Relaxed crystal structures

LaAgSi (P-6m2), relaxed in r2SCAN:
{"group": "P-6m2", "cell": {"a": 4.399, "c": 4.264}, "sites": [["La", "1a", 0, 0, 0], ["Ag", "1d", "1/3", "2/3", 0.5], ["Si", "1f", "2/3", "1/3", 0.5]]}

LaPtSi (I41md), relaxed in r2SCAN:
{"group": "I4_1md", "cell": {"a": 4.283, "c": 14.568}, "sites": [["La", "4a", 0, 0, 0], ["Pt", "4a", 0, 0, 0.588], ["Si", "4a", 0, 0, 0.4196]]}

LaTcRu (Imma), relaxed in r2SCAN:
{"group": "Imma", "cell": {"a": 5.97, "b": 4.953, "c": 7.856}, "sites": [["La", "4e", 0, 0.25, 0.6293], ["Tc", "4a", 0, 0, 0], ["Ru", "4c", 0.25, 0.25, 0.25]]}

LaScZr (P-6m2), relaxed in r2SCAN:
{"group": "P-6m2", "cell": {"a": 5.402, "c": 3.301}, "sites": [["La", "1a", 0, 0, 0], ["Sc", "1d", "1/3", "2/3", 0.5], ["Zr", "1f", "2/3", "1/3", 0.5]]}

LaScZr (R3m), relaxed in r2SCAN:
{"group": "R3m", "cell": {"a": 3.404, "c": 24.567}, "sites": [["La", "3a", 0, 0, 0], ["Sc", "3a", 0, 0, 0.2129], ["Zr", "3a", 0, 0, 0.7801]]}

LaYSc (R3m), relaxed in r2SCAN:
{"group": "R3m", "cell": {"a": 3.571, "c": 25.499}, "sites": [["La", "3a", 0, 0, 0], ["Sc", "3a", 0, 0, 0.2248], ["Y", "3a", 0, 0, 0.7866]]}

LaYSc (I4mm), relaxed in r2SCAN:
{"group": "I4mm", "cell": {"a": 3.57, "c": 15.102}, "sites": [["La", "2a", 0, 0, 0], ["Sc", "2a", 0, 0, 0.3364], ["Y", "2a", 0, 0, 0.6842]]}

LaBeB (P-6m2), relaxed in r2SCAN:
{"group": "P-6m2", "cell": {"a": 3.692, "c": 4.207}, "sites": [["La", "1a", 0, 0, 0], ["Be", "1d", "1/3", "2/3", 0.5], ["B", "1f", "2/3", "1/3", 0.5]]}

LaGeSi (P-6m2), relaxed in LDA:
{"group": "P-6m2", "cell": {"a": 4.209, "c": 4.222}, "sites": [["La", "1a", 0, 0, 0], ["Ge", "1d", "1/3", "2/3", 0.5], ["Si", "1f", "2/3", "1/3", 0.5]]}

LaBeSi (P-6m2), relaxed in LDA:
{"group": "P-6m2", "cell": {"a": 3.923, "c": 4.323}, "sites": [["La", "1a", 0, 0, 0], ["Be", "1d", "1/3", "2/3", 0.5], ["Si", "1f", "2/3", "1/3", 0.5]]}

LaZnSi (P-6m2), relaxed in r2SCAN:
{"group": "P-6m2", "cell": {"a": 4.211, "c": 4.424}, "sites": [["La", "1a", 0, 0, 0], ["Zn", "1d", "1/3", "2/3", 0.5], ["Si", "1f", "2/3", "1/3", 0.5]]}

LaBeGe (P-6m2), relaxed in r2SCAN:
{"group": "P-6m2", "cell": {"a": 4.041, "c": 4.437}, "sites": [["La", "1a", 0, 0, 0], ["Be", "1d", "1/3", "2/3", 0.5], ["Ge", "1f", "2/3", "1/3", 0.5]]}

LaBeGa (P-6m2), relaxed in LDA:
{"group": "P-6m2", "cell": {"a": 4.015, "c": 4.345}, "sites": [["La", "1a", 0, 0, 0], ["Be", "1d", "1/3", "2/3", 0.5], ["Ga", "1f", "2/3", "1/3", 0.5]]}

LaGaAl (P-6m2), relaxed in LDA:
{"group": "P-6m2", "cell": {"a": 4.301, "c": 4.332}, "sites": [["La", "1a", 0, 0, 0], ["Al", "1d", "1/3", "2/3", 0.5], ["Ga", "1f", "2/3", "1/3", 0.5]]}

LaGeSi (I41md), relaxed in r2SCAN:
{"group": "I4_1md", "cell": {"a": 4.417, "c": 14.148}, "sites": [["La", "4a", 0, 0, 0], ["Ge", "4a", 0, 0, 0.5837], ["Si", "4a", 0, 0, 0.414]]}

LaGeSi (P63/mmc), relaxed in r2SCAN:
{"group": "P6_3/mmc", "cell": {"a": 4.279, "c": 8.726}, "sites": [["La", "2a", 0, 0, 0], ["Ge", "2c", "1/3", "2/3", 0.25], ["Si", "2d", "1/3", "2/3", 0.75]]}

LaGeSi (P-3m1), relaxed in LDA:
{"group": "P-3m1", "cell": {"a": 4.098, "c": 8.941}, "sites": [["La", "2c", 0, 0, 0.2291], ["Si", "2d", "1/3", "2/3", 0.0099], ["Ge", "2d", "1/3", "2/3", 0.5466]]}

LaGeSi (I-4m2), relaxed in r2SCAN:
{"group": "I-4m2", "cell": {"a": 4.39, "c": 14.33}, "sites": [["La", "2a", 0, 0, 0], ["La", "2c", 0, 0.5, 0.25], ["Si", "4e", 0, 0, 0.4185], ["Ge", "4f", 0, 0.5, 0.6627]]}
